Relaxed structures from a DFT study of I on S's site in free-standing monolayer 1T-SnS2

They can include metastable forms and reference structures, such as a clean host or a free molecule. Learned potentials proposed many of the starting structures, and made any amorphous part.

A slab (IS71Sn36, charge +2, net moment 1 μB), relaxed in r2SCAN+rVV10:
108
Lattice="21.931 0 0 -10.9655 18.9928 0 0 0 19" pbc="T T F"
S 5.464 1.049 7.741
S 9.14 1.056 7.72
S 12.808 1.057 7.736
S 3.686 4.228 7.703
S 7.332 4.217 7.708
S 10.976 4.222 7.729
S 14.615 4.218 7.737
S 18.248 4.225 7.732
S -1.821 7.358 7.729
S 1.816 7.36 7.718
S 5.5 7.388 7.691
S 9.156 7.385 7.714
S 12.794 7.386 7.729
S 16.437 7.384 7.717
S -3.659 10.54 7.692
S 0.001 10.538 7.685
S 3.66 10.546 7.685
S 7.324 10.549 7.702
S 10.973 10.545 7.719
S 14.614 10.545 7.712
S -5.491 13.722 7.699
S -1.826 13.723 7.678
S 1.838 13.727 7.684
S 5.494 13.73 7.709
S 9.14 13.711 7.718
S 12.794 13.708 7.714
S -7.323 16.9 7.744
S -3.664 16.891 7.71
S 0.009 16.893 7.703
S 3.674 16.896 7.731
S 10.964 16.852 7.731
S 16.475 1.052 7.774
S 7.324 16.904 7.766
S 1.77 1.081 7.876
S 20.16 1.082 7.893
S -0.003 4.148 7.869
Sn -3.648 12.663 9.139
Sn 0.005 12.663 9.134
Sn 3.654 12.659 9.149
Sn 1.957 3.237 9.215
Sn 5.535 3.171 9.183
Sn 9.156 3.165 9.193
Sn 12.784 3.164 9.209
Sn 16.402 3.171 9.223
Sn 19.981 3.235 9.24
Sn 7.328 6.337 9.173
Sn 10.968 6.328 9.207
Sn 14.608 6.334 9.206
Sn 0.003 6.355 9.231
Sn 3.687 6.369 9.166
Sn 18.25 6.365 9.196
Sn -5.486 9.502 9.177
Sn -1.824 9.503 9.161
Sn 1.832 9.504 9.156
Sn 5.49 9.504 9.157
Sn 9.14 9.491 9.189
Sn 12.791 9.491 9.206
Sn 7.306 12.647 9.175
Sn 10.966 12.645 9.189
Sn -7.304 12.652 9.177
Sn -5.473 15.819 9.183
Sn -1.82 15.825 9.157
Sn 1.827 15.824 9.172
Sn 5.477 15.816 9.208
Sn 9.123 15.779 9.213
Sn 12.813 15.782 9.202
Sn 10.969 18.845 9.243
Sn -7.285 18.977 9.249
Sn -3.64 18.988 9.193
Sn 0.005 18.99 9.189
Sn 3.647 18.989 9.223
Sn 7.291 18.977 9.282
S 5.492 5.284 10.64
S 7.302 8.442 10.643
S 3.66 8.457 10.633
S -5.469 11.612 10.638
S -1.824 11.613 10.619
S 1.823 11.609 10.619
S 5.475 11.603 10.635
S -3.644 14.761 10.632
S -0.004 14.757 10.627
S 3.644 14.754 10.648
S -1.823 17.922 10.649
S 3.702 2.133 10.691
S 7.325 2.106 10.662
S 10.963 2.101 10.668
S 14.605 2.106 10.69
S 18.24 2.132 10.721
S -1.857 5.309 10.696
S 1.874 5.305 10.681
S 9.132 5.274 10.66
S 12.791 5.275 10.675
S 16.445 5.288 10.672
S 10.961 8.441 10.665
S 14.629 8.448 10.662
S -3.651 8.464 10.651
S 0.005 8.463 10.655
S 9.134 11.601 10.654
S 12.801 11.607 10.657
S 7.3 14.745 10.672
S -7.291 14.755 10.659
S 10.971 14.752 10.664
S -9.126 17.887 10.705
S -5.463 17.924 10.679
S 1.819 17.919 10.664
S 5.467 17.919 10.706
S 9.14 17.885 10.719
I 0.011 2.115 11.322

A slab (IS71Sn36, charge +2, net moment 1 μB), relaxed in r2SCAN+rVV10:
108
Lattice="21.931 0 0 -10.9655 18.9928 0 0 0 19" pbc="T T F"
S -1.825 13.711 7.646
S 0.009 16.887 7.649
S 5.448 1.063 7.726
S 9.133 1.067 7.667
S 12.814 1.065 7.692
S 3.669 4.238 7.733
S 7.311 4.231 7.697
S 10.975 4.231 7.694
S 14.626 4.223 7.723
S 5.481 7.391 7.715
S 9.141 7.39 7.707
S 12.799 7.383 7.708
S 16.448 7.38 7.72
S -3.653 10.531 7.685
S 0.005 10.526 7.697
S 3.657 10.537 7.704
S 10.964 10.55 7.707
S 14.615 10.541 7.69
S 7.313 10.553 7.712
S -5.496 13.718 7.664
S 1.842 13.711 7.665
S 5.498 13.727 7.708
S 9.133 13.719 7.72
S 12.783 13.714 7.698
S -7.335 16.909 7.727
S -3.669 16.892 7.662
S 3.682 16.894 7.705
S 10.957 16.863 7.739
S 16.484 1.06 7.769
S 18.258 4.23 7.757
S -1.814 7.353 7.762
S 1.813 7.357 7.76
S 7.329 16.912 7.768
S 1.762 1.093 7.897
S 20.161 1.092 7.917
S -0.004 4.152 7.913
Sn 9.151 3.168 9.145
Sn -7.304 12.651 9.143
Sn -3.651 12.667 9.115
Sn 0.001 12.669 9.122
Sn 3.655 12.663 9.15
Sn -5.471 15.82 9.139
Sn -1.823 15.826 9.106
Sn 1.823 15.824 9.127
Sn -3.642 18.988 9.14
Sn -0.002 18.989 9.12
Sn 14.613 -0.002 9.188
Sn 5.532 3.173 9.189
Sn 12.781 3.169 9.175
Sn 16.405 3.173 9.227
Sn 7.327 6.342 9.179
Sn 10.964 6.336 9.178
Sn 14.606 6.34 9.2
Sn 3.687 6.369 9.217
Sn 18.248 6.366 9.223
Sn -5.49 9.507 9.167
Sn -1.829 9.507 9.178
Sn 1.832 9.508 9.189
Sn 5.493 9.508 9.182
Sn 9.14 9.495 9.182
Sn 12.788 9.495 9.177
Sn 7.307 12.648 9.188
Sn 10.965 12.643 9.182
Sn 5.477 15.82 9.198
Sn 9.121 15.782 9.224
Sn 12.812 15.783 9.192
Sn -7.288 18.981 9.244
Sn 1.953 3.238 9.26
Sn 19.98 3.238 9.279
Sn 0 6.354 9.281
Sn 10.966 18.85 9.264
Sn 7.292 18.983 9.289
S 7.34 2.095 10.633
S 10.959 2.092 10.621
S 9.143 5.262 10.639
S 10.967 8.442 10.646
S 14.621 8.456 10.649
S -5.468 11.621 10.616
S -1.827 11.627 10.61
S 1.817 11.627 10.626
S 5.468 11.614 10.647
S 12.81 11.609 10.639
S -7.281 14.755 10.633
S -3.641 14.771 10.59
S -0.007 14.775 10.588
S 3.632 14.77 10.63
S -5.452 17.921 10.647
S -1.82 17.926 10.592
S 1.809 17.927 10.616
S 3.714 2.125 10.706
S 14.59 2.104 10.669
S 18.228 2.129 10.74
S -1.866 5.312 10.736
S 1.875 5.308 10.726
S 5.507 5.279 10.658
S 12.782 5.272 10.652
S 16.429 5.289 10.678
S 7.313 8.443 10.65
S -3.663 8.473 10.662
S 0 8.475 10.687
S 3.663 8.468 10.667
S 9.139 11.603 10.653
S 10.977 14.75 10.662
S 7.293 14.751 10.674
S -9.119 17.882 10.708
S 5.455 17.923 10.696
S 9.136 17.883 10.732
I 0.009 2.107 11.354

A slab (IS71Sn36, charge +1), relaxed in r2SCAN+rVV10:
108
Lattice="21.931 0 0 -10.9655 18.9928 0 0 0 19" pbc="T T F"
S 5.461 1.053 7.741
S 9.133 1.053 7.709
S 12.798 1.053 7.708
S 16.471 1.054 7.739
S 3.679 4.233 7.711
S 7.318 4.22 7.7
S 10.966 4.22 7.695
S 14.613 4.221 7.699
S 18.252 4.235 7.709
S -1.814 7.367 7.741
S 1.815 7.367 7.741
S 5.486 7.392 7.699
S 9.14 7.387 7.691
S 12.791 7.387 7.691
S 16.445 7.393 7.7
S -3.65 10.548 7.709
S 0 10.543 7.721
S 3.651 10.548 7.709
S 10.966 10.55 7.691
S 7.31 10.552 7.694
S 14.622 10.552 7.695
S -5.483 13.723 7.708
S -1.826 13.717 7.712
S 1.827 13.717 7.711
S 5.484 13.723 7.708
S 9.134 13.711 7.7
S 12.797 13.712 7.7
S -7.32 16.904 7.741
S -3.662 16.887 7.72
S 0 16.881 7.711
S 3.662 16.886 7.719
S 7.32 16.903 7.74
S 10.966 16.857 7.713
S 1.771 1.088 7.871
S 20.161 1.087 7.87
S 0.001 4.154 7.871
Sn 1.955 3.239 9.223
Sn 5.531 3.171 9.185
Sn 9.151 3.166 9.169
Sn 12.78 3.166 9.168
Sn 16.399 3.171 9.183
Sn 19.975 3.239 9.22
Sn 7.326 6.339 9.164
Sn 10.966 6.333 9.161
Sn 14.606 6.339 9.164
Sn 0.001 6.357 9.244
Sn 3.686 6.37 9.184
Sn 18.246 6.37 9.184
Sn -5.49 9.508 9.169
Sn -1.83 9.508 9.188
Sn 1.83 9.508 9.188
Sn 5.49 9.508 9.168
Sn 9.14 9.496 9.16
Sn 12.791 9.496 9.161
Sn 10.966 12.646 9.164
Sn -7.304 12.651 9.168
Sn -3.652 12.663 9.175
Sn 0 12.666 9.182
Sn 3.653 12.663 9.174
Sn 7.305 12.651 9.168
Sn -5.473 15.82 9.187
Sn -1.824 15.825 9.181
Sn 1.824 15.825 9.18
Sn 5.474 15.819 9.187
Sn 9.12 15.784 9.185
Sn 12.811 15.783 9.185
Sn 10.966 18.849 9.225
Sn -7.287 18.979 9.245
Sn -3.643 18.989 9.187
Sn 0 18.99 9.174
Sn 3.644 18.989 9.186
Sn 7.288 18.98 9.244
S 10.966 2.109 10.639
S 14.602 2.109 10.65
S 5.497 5.284 10.638
S 9.142 5.277 10.631
S 12.79 5.277 10.631
S 16.435 5.283 10.638
S 7.313 8.444 10.63
S 10.965 8.442 10.626
S 14.618 8.444 10.631
S -5.482 11.607 10.639
S -1.828 11.612 10.649
S 1.829 11.612 10.649
S 5.483 11.607 10.638
S 9.137 11.603 10.63
S 12.794 11.603 10.63
S -3.651 14.769 10.648
S 0 14.772 10.648
S 3.652 14.77 10.648
S 10.966 14.755 10.639
S -1.823 17.936 10.648
S 1.823 17.936 10.648
S 3.701 2.131 10.69
S 7.33 2.11 10.651
S 18.232 2.131 10.688
S -1.868 5.302 10.689
S 1.868 5.303 10.69
S -3.664 8.457 10.651
S 0 8.458 10.677
S 3.665 8.457 10.651
S -7.3 14.756 10.65
S 7.301 14.756 10.65
S -9.133 17.888 10.691
S -5.467 17.929 10.677
S 5.467 17.93 10.676
S 9.133 17.888 10.69
I 0.002 2.106 11.309

A slab (IS71Sn36, net moment 1 μB), relaxed in r2SCAN+rVV10:
108
Lattice="21.931 0 0 -10.9655 18.9928 0 0 0 19" pbc="T T F"
S 5.461 1.043 7.727
S 12.796 1.044 7.698
S 9.134 1.052 7.698
S 16.467 1.05 7.734
S 3.675 4.241 7.703
S 7.327 4.225 7.689
S 10.965 4.22 7.687
S 14.627 4.221 7.699
S 18.253 4.234 7.725
S -1.814 7.372 7.734
S 1.815 7.364 7.733
S 5.489 7.394 7.69
S 9.142 7.38 7.681
S 12.798 7.383 7.685
S 16.451 7.38 7.699
S -3.643 10.555 7.698
S -0.006 10.552 7.707
S 3.657 10.555 7.697
S 7.306 10.554 7.684
S 10.973 10.551 7.681
S 14.621 10.552 7.686
S -5.482 13.721 7.697
S -1.827 13.713 7.699
S 1.827 13.717 7.698
S 5.481 13.714 7.696
S 9.135 13.707 7.69
S 12.798 13.7 7.688
S -7.31 16.907 7.727
S -3.666 16.889 7.706
S 0.003 16.884 7.699
S 3.652 16.888 7.707
S 7.322 16.905 7.732
S 10.959 16.855 7.701
S 1.779 1.084 7.861
S 20.15 1.05 7.852
S 0.029 4.184 7.854
Sn 1.949 3.244 9.213
Sn 5.527 3.173 9.174
Sn 9.151 3.166 9.158
Sn 12.786 3.164 9.162
Sn 16.413 3.165 9.191
Sn 7.326 6.339 9.155
Sn 10.97 6.331 9.153
Sn 14.615 6.335 9.164
Sn -3.673 6.362 9.19
Sn 0 6.354 9.239
Sn 3.685 6.371 9.178
Sn -5.485 9.504 9.162
Sn -1.827 9.506 9.178
Sn 1.831 9.507 9.177
Sn 5.49 9.507 9.158
Sn 9.142 9.494 9.151
Sn 12.795 9.493 9.153
Sn -7.304 12.65 9.158
Sn 10.967 12.645 9.155
Sn -3.652 12.662 9.163
Sn 0.001 12.665 9.168
Sn 3.654 12.663 9.162
Sn 7.305 12.65 9.158
Sn -5.477 15.821 9.174
Sn -1.826 15.826 9.167
Sn 1.825 15.825 9.168
Sn 5.476 15.819 9.176
Sn 9.118 15.783 9.178
Sn 12.808 15.785 9.173
Sn 10.958 18.847 9.212
Sn -7.292 18.982 9.233
Sn -3.647 18.991 9.174
Sn 0.001 18.99 9.163
Sn 3.648 18.988 9.178
Sn 7.291 18.981 9.239
Sn 19.994 3.228 9.25
S 7.334 2.109 10.64
S 10.958 2.105 10.63
S 14.602 2.105 10.646
S 5.504 5.295 10.632
S 9.145 5.278 10.621
S 12.79 5.284 10.626
S 16.434 5.285 10.644
S 7.313 8.44 10.621
S 10.972 8.437 10.618
S 14.612 8.44 10.626
S -3.66 8.459 10.646
S 3.678 8.457 10.644
S -5.482 11.615 10.63
S -1.827 11.615 10.638
S 1.832 11.62 10.637
S 5.483 11.607 10.628
S 9.14 11.605 10.621
S 12.795 11.6 10.621
S 7.307 14.744 10.644
S 10.96 14.744 10.632
S -7.298 14.752 10.639
S -3.657 14.767 10.636
S 0.004 14.77 10.636
S 3.646 14.762 10.637
S -1.824 17.942 10.636
S 1.821 17.934 10.637
S 3.699 2.123 10.683
S 18.193 2.097 10.708
S 1.878 5.313 10.686
S -1.858 5.354 10.707
S 0 8.46 10.669
S -9.127 17.893 10.682
S -5.467 17.929 10.664
S 5.466 17.929 10.668
S 9.13 17.876 10.686
I 0.035 2.095 11.319

A slab (IS71Sn36, charge -1), relaxed in r2SCAN+rVV10:
108
Lattice="21.931 0 0 -10.9655 18.9928 0 0 0 19" pbc="T T F"
S 5.455 1.044 7.728
S 12.781 1.044 7.702
S 9.145 1.059 7.702
S 16.465 1.052 7.741
S 3.695 4.242 7.68
S 7.342 4.231 7.691
S 10.965 4.216 7.694
S 14.625 4.222 7.709
S 18.243 4.217 7.729
S -1.805 7.376 7.737
S 1.803 7.369 7.727
S 5.509 7.409 7.691
S 9.141 7.389 7.691
S 12.805 7.393 7.7
S 16.439 7.382 7.71
S -0.013 10.54 7.711
S 14.617 10.549 7.704
S -3.645 10.552 7.711
S 3.661 10.554 7.702
S 7.306 10.553 7.695
S 10.976 10.56 7.7
S -5.476 13.727 7.711
S -1.838 13.711 7.707
S 1.828 13.718 7.703
S 5.466 13.714 7.702
S 9.142 13.722 7.71
S 12.784 13.714 7.712
S -7.309 16.906 7.738
S -3.67 16.875 7.711
S 0 16.882 7.703
S 3.639 16.872 7.708
S 7.315 16.898 7.741
S 10.947 16.855 7.732
S 1.817 1.105 7.843
S 20.101 1.059 7.844
S 0.033 4.184 7.845
Sn 7.318 0.002 9.18
Sn 1.97 3.246 9.171
Sn 5.536 3.177 9.172
Sn 9.155 3.168 9.166
Sn 12.785 3.162 9.172
Sn 16.408 3.16 9.2
Sn 19.992 3.212 9.245
Sn 0.004 6.346 9.238
Sn 7.331 6.343 9.161
Sn 10.973 6.334 9.166
Sn 14.616 6.333 9.176
Sn -3.668 6.35 9.198
Sn 3.692 6.371 9.172
Sn -5.484 9.501 9.176
Sn -1.825 9.498 9.185
Sn 1.833 9.502 9.179
Sn 5.493 9.509 9.166
Sn 9.145 9.502 9.167
Sn 12.795 9.498 9.171
Sn -7.307 12.659 9.177
Sn -3.654 12.663 9.176
Sn 0 12.661 9.174
Sn 3.652 12.662 9.169
Sn 7.303 12.657 9.172
Sn 10.965 12.658 9.177
Sn -9.127 15.808 9.201
Sn -5.48 15.828 9.186
Sn -1.828 15.828 9.174
Sn 1.821 15.824 9.172
Sn 5.47 15.82 9.184
Sn 9.113 15.797 9.202
Sn 10.951 18.875 9.25
Sn -7.295 18.989 9.24
Sn -0.002 18.99 9.169
Sn 3.642 18.985 9.183
Sn 7.284 18.977 9.247
S 7.344 2.128 10.648
S 10.955 2.106 10.639
S 5.524 5.298 10.634
S 9.142 5.278 10.631
S 12.799 5.284 10.64
S 7.314 8.444 10.631
S 10.977 8.449 10.635
S 14.613 8.441 10.641
S 3.685 8.463 10.648
S -5.469 11.613 10.646
S -1.832 11.606 10.647
S 1.84 11.614 10.644
S 5.472 11.6 10.639
S 9.149 11.607 10.64
S 12.788 11.599 10.642
S -3.657 14.769 10.647
S 0.004 14.775 10.642
S 3.637 14.76 10.644
S -1.813 17.943 10.644
S 1.807 17.928 10.644
S 3.696 2.145 10.673
S 14.598 2.117 10.659
S 18.182 2.1 10.71
S -1.835 5.349 10.712
S 1.876 5.293 10.673
S 16.423 5.275 10.655
S -3.654 8.461 10.655
S 0.003 8.455 10.671
S -7.293 14.765 10.656
S 7.303 14.751 10.659
S 10.954 14.752 10.657
S -9.072 17.891 10.716
S -5.47 17.933 10.672
S 5.464 17.926 10.678
S 9.075 17.861 10.713
I 0.035 2.135 11.32

A slab (IS71Sn36, charge -1, net moment 2 μB), relaxed in r2SCAN+rVV10:
108
Lattice="21.931 0 0 -10.9655 18.9928 0 0 0 19" pbc="T T F"
S 5.466 1.048 7.727
S 16.468 1.047 7.733
S 9.145 1.053 7.709
S 12.79 1.053 7.712
S 3.686 4.24 7.703
S 7.322 4.232 7.709
S 10.967 4.223 7.712
S 14.61 4.232 7.711
S 18.245 4.24 7.705
S -1.812 7.377 7.727
S 1.812 7.378 7.727
S 5.498 7.393 7.709
S 9.137 7.387 7.715
S 12.795 7.387 7.715
S 16.434 7.392 7.709
S -3.654 10.56 7.707
S 0.001 10.555 7.708
S 3.656 10.561 7.709
S 7.312 10.553 7.712
S 10.966 10.555 7.715
S 14.619 10.552 7.71
S -5.477 13.716 7.707
S -1.83 13.717 7.705
S 1.834 13.718 7.707
S 5.478 13.717 7.712
S 9.141 13.704 7.712
S 12.79 13.704 7.71
S 10.965 16.846 7.705
S -7.311 16.903 7.728
S -3.654 16.884 7.708
S 0.002 16.889 7.707
S 3.657 16.884 7.714
S 7.313 16.905 7.734
S 1.809 1.068 7.823
S 20.121 1.067 7.826
S 0 4.199 7.823
Sn 7.317 -0.002 9.18
Sn 10.967 -0.001 9.176
Sn 14.616 -0.001 9.186
Sn 1.94 3.232 9.202
Sn 5.52 3.168 9.185
Sn 9.148 3.165 9.18
Sn 12.785 3.166 9.182
Sn 16.412 3.169 9.189
Sn 19.991 3.233 9.203
Sn 7.319 6.337 9.183
Sn 10.966 6.333 9.187
Sn 14.612 6.338 9.184
Sn -3.674 6.365 9.186
Sn 0 6.351 9.229
Sn 3.674 6.364 9.185
Sn -5.485 9.507 9.179
Sn -1.827 9.506 9.179
Sn 1.828 9.505 9.181
Sn 5.486 9.507 9.18
Sn 9.139 9.497 9.187
Sn 12.793 9.497 9.186
Sn -7.303 12.656 9.179
Sn -3.652 12.665 9.172
Sn 0.001 12.666 9.174
Sn 3.654 12.665 9.176
Sn 7.305 12.656 9.183
Sn 10.966 12.653 9.185
Sn -9.119 15.796 9.188
Sn -5.476 15.825 9.18
Sn -1.825 15.828 9.174
Sn 1.827 15.828 9.177
Sn 5.478 15.825 9.187
Sn 9.121 15.795 9.189
Sn 10.967 18.863 9.2
Sn -7.294 18.985 9.229
Sn 7.296 18.986 9.236
S 10.965 2.102 10.65
S 5.502 5.288 10.647
S 16.43 5.29 10.649
S -5.473 11.614 10.647
S -1.832 11.617 10.644
S 1.833 11.617 10.646
S -3.649 14.765 10.645
S 0 14.774 10.644
S 3.65 14.764 10.65
S 10.967 14.751 10.65
S -1.817 17.939 10.646
S 1.817 17.939 10.649
S 3.717 2.11 10.685
S 7.329 2.114 10.653
S 14.603 2.116 10.658
S 18.216 2.112 10.688
S -1.857 5.332 10.687
S 1.858 5.332 10.686
S 9.136 5.281 10.65
S 12.795 5.282 10.652
S 7.313 8.439 10.651
S 10.966 8.443 10.655
S 14.619 8.44 10.65
S -3.665 8.458 10.654
S 0 8.457 10.667
S 3.667 8.458 10.654
S 5.474 11.613 10.65
S 9.143 11.607 10.652
S 12.791 11.608 10.65
S -7.301 14.756 10.654
S 7.305 14.756 10.659
S -9.104 17.887 10.686
S -5.472 17.933 10.667
S 5.474 17.934 10.674
S 9.108 17.887 10.688
I -0.002 2.108 11.297

A slab (IS71Sn36, charge -1, net moment 2 μB), relaxed in HSE06:
108
Lattice="21.9573 0 0 -10.9787 19.0156 0 0 0 19" pbc="T T F"
S 5.477 1.046 7.723
S 9.153 1.05 7.692
S 16.48 1.046 7.726
S 12.803 1.05 7.693
S 3.692 4.245 7.708
S 7.326 4.23 7.699
S 10.978 4.224 7.691
S 14.63 4.23 7.7
S 18.265 4.243 7.71
S -1.816 7.389 7.725
S 1.814 7.39 7.725
S 5.496 7.399 7.699
S 9.146 7.393 7.693
S 12.81 7.394 7.693
S 16.46 7.399 7.699
S -3.657 10.571 7.693
S -0.001 10.568 7.696
S 3.656 10.571 7.692
S 7.317 10.564 7.691
S 10.978 10.566 7.693
S 14.639 10.564 7.691
S -5.482 13.732 7.692
S -1.831 13.733 7.69
S 1.83 13.733 7.69
S 5.481 13.733 7.692
S 9.148 13.725 7.698
S 12.808 13.724 7.698
S -7.317 16.917 7.723
S -3.656 16.9 7.695
S 0 16.904 7.69
S 3.655 16.901 7.696
S 7.315 16.919 7.725
S 10.978 16.864 7.708
S 1.826 1.055 7.818
S 20.129 1.057 7.821
S -0.003 4.225 7.819
Sn 9.156 3.166 9.147
Sn 12.8 3.166 9.147
Sn 10.978 6.338 9.147
Sn -5.491 9.516 9.147
Sn 5.49 9.516 9.146
Sn 9.148 9.507 9.146
Sn 12.808 9.508 9.146
Sn -7.313 12.672 9.146
Sn -3.658 12.678 9.142
Sn -0.001 12.678 9.142
Sn 3.657 12.678 9.141
Sn 7.312 12.672 9.146
Sn -1.829 15.846 9.142
Sn 1.828 15.846 9.142
Sn -0.001 19.013 9.142
Sn 1.935 3.23 9.2
Sn 5.52 3.167 9.17
Sn 16.436 3.167 9.171
Sn 20.022 3.23 9.204
Sn 7.324 6.341 9.152
Sn 14.632 6.341 9.152
Sn -3.674 6.366 9.171
Sn 0 6.353 9.214
Sn 3.673 6.366 9.17
Sn -1.83 9.514 9.153
Sn 1.829 9.514 9.153
Sn 10.978 12.671 9.15
Sn -9.132 15.82 9.17
Sn -5.484 15.844 9.152
Sn 5.484 15.843 9.153
Sn 9.131 15.82 9.17
Sn 10.978 18.893 9.198
Sn -7.306 19.008 9.212
Sn -3.655 19.012 9.152
Sn 3.654 19.012 9.154
Sn 7.306 19.008 9.216
S 7.346 2.116 10.612
S 10.978 2.106 10.599
S 14.61 2.117 10.612
S 5.514 5.297 10.612
S 9.152 5.287 10.598
S 12.804 5.287 10.598
S 16.442 5.296 10.612
S -3.677 8.473 10.612
S -0.001 8.473 10.627
S 3.676 8.473 10.612
S 7.325 8.452 10.598
S 10.978 8.452 10.596
S 14.632 8.452 10.598
S -5.484 11.624 10.598
S -1.834 11.631 10.599
S 1.833 11.631 10.598
S 5.483 11.624 10.598
S 9.151 11.615 10.597
S 12.806 11.615 10.597
S -7.309 14.764 10.611
S -3.653 14.781 10.598
S 0 14.79 10.595
S 3.652 14.781 10.598
S 7.308 14.764 10.612
S 10.978 14.76 10.611
S -5.471 17.948 10.626
S 5.47 17.948 10.628
S -1.819 17.957 10.599
S 1.819 17.957 10.599
S 3.744 2.101 10.664
S 18.211 2.101 10.667
S -1.863 5.363 10.667
S 1.862 5.363 10.665
S -9.098 17.891 10.663
S 9.099 17.892 10.665
I 0 2.108 11.31

A slab (IS71Sn36, charge -2, net moment 1 μB), relaxed in r2SCAN+rVV10:
108
Lattice="21.931 0 0 -10.9655 18.9928 0 0 0 19" pbc="T T F"
S 5.465 1.038 7.717
S 9.145 1.05 7.69
S 12.792 1.04 7.691
S 16.466 1.046 7.729
S 3.683 4.245 7.696
S 7.329 4.231 7.684
S 10.968 4.22 7.681
S 14.634 4.226 7.698
S 18.25 4.239 7.727
S -1.806 7.375 7.727
S 1.811 7.369 7.724
S 5.495 7.391 7.684
S 9.141 7.377 7.673
S 12.806 7.378 7.678
S 16.452 7.375 7.696
S -3.64 10.564 7.685
S -0.004 10.561 7.691
S 3.66 10.565 7.685
S 7.307 10.555 7.673
S 10.975 10.557 7.669
S 14.626 10.555 7.674
S -5.472 13.719 7.683
S -1.827 13.713 7.684
S 1.833 13.716 7.684
S 5.475 13.71 7.684
S 9.141 13.706 7.68
S 12.797 13.702 7.679
S -7.303 16.913 7.715
S -3.657 16.89 7.692
S 0.005 16.892 7.688
S 3.648 16.889 7.694
S 7.316 16.909 7.723
S 10.961 16.852 7.695
S 20.118 1.028 7.823
S 1.808 1.066 7.827
S 0.033 4.225 7.825
Sn 10.973 6.332 9.147
Sn 9.144 9.496 9.142
Sn 12.799 9.494 9.143
Sn -7.302 12.656 9.147
Sn 7.308 12.655 9.149
Sn 10.97 12.653 9.145
Sn 7.317 0 9.168
Sn 10.969 0 9.158
Sn 1.939 3.241 9.202
Sn 5.519 3.17 9.175
Sn 9.151 3.166 9.155
Sn 12.792 3.164 9.16
Sn 16.426 3.162 9.197
Sn 7.323 6.337 9.151
Sn 14.623 6.333 9.162
Sn -3.661 6.359 9.195
Sn 0.004 6.351 9.237
Sn 3.678 6.366 9.178
Sn -5.479 9.504 9.154
Sn -1.823 9.504 9.169
Sn 1.832 9.506 9.168
Sn 5.49 9.507 9.151
Sn -3.65 12.664 9.151
Sn 0.003 12.665 9.153
Sn 3.657 12.664 9.152
Sn -9.121 15.8 9.174
Sn -5.477 15.826 9.165
Sn -1.825 15.829 9.156
Sn 1.83 15.828 9.157
Sn 5.48 15.824 9.169
Sn 9.122 15.794 9.174
Sn 10.958 18.863 9.201
Sn -7.295 18.988 9.227
Sn 3.654 18.99 9.173
Sn 7.298 18.985 9.237
Sn 20.01 3.224 9.252
S 7.34 2.115 10.638
S 10.96 2.1 10.629
S 14.599 2.11 10.648
S 5.515 5.303 10.634
S 9.145 5.285 10.618
S 12.793 5.293 10.625
S 7.32 8.439 10.616
S 10.975 8.439 10.612
S 14.611 8.439 10.621
S -3.664 8.465 10.644
S 3.688 8.461 10.641
S -5.474 11.622 10.622
S -1.829 11.625 10.628
S 1.838 11.63 10.629
S 5.481 11.612 10.622
S 9.148 11.606 10.613
S 12.793 11.603 10.612
S -7.297 14.745 10.634
S 7.313 14.737 10.639
S 10.962 14.733 10.63
S -3.651 14.76 10.627
S 0.005 14.77 10.626
S 3.646 14.755 10.63
S -1.814 17.945 10.631
S 1.816 17.938 10.633
S 3.72 2.104 10.687
S 18.167 2.074 10.721
S 1.874 5.343 10.691
S 16.428 5.292 10.65
S -1.848 5.394 10.719
S 0.003 8.463 10.664
S -9.099 17.888 10.686
S -5.465 17.932 10.659
S 5.468 17.929 10.665
S 9.106 17.868 10.69
I 0.042 2.091 11.331
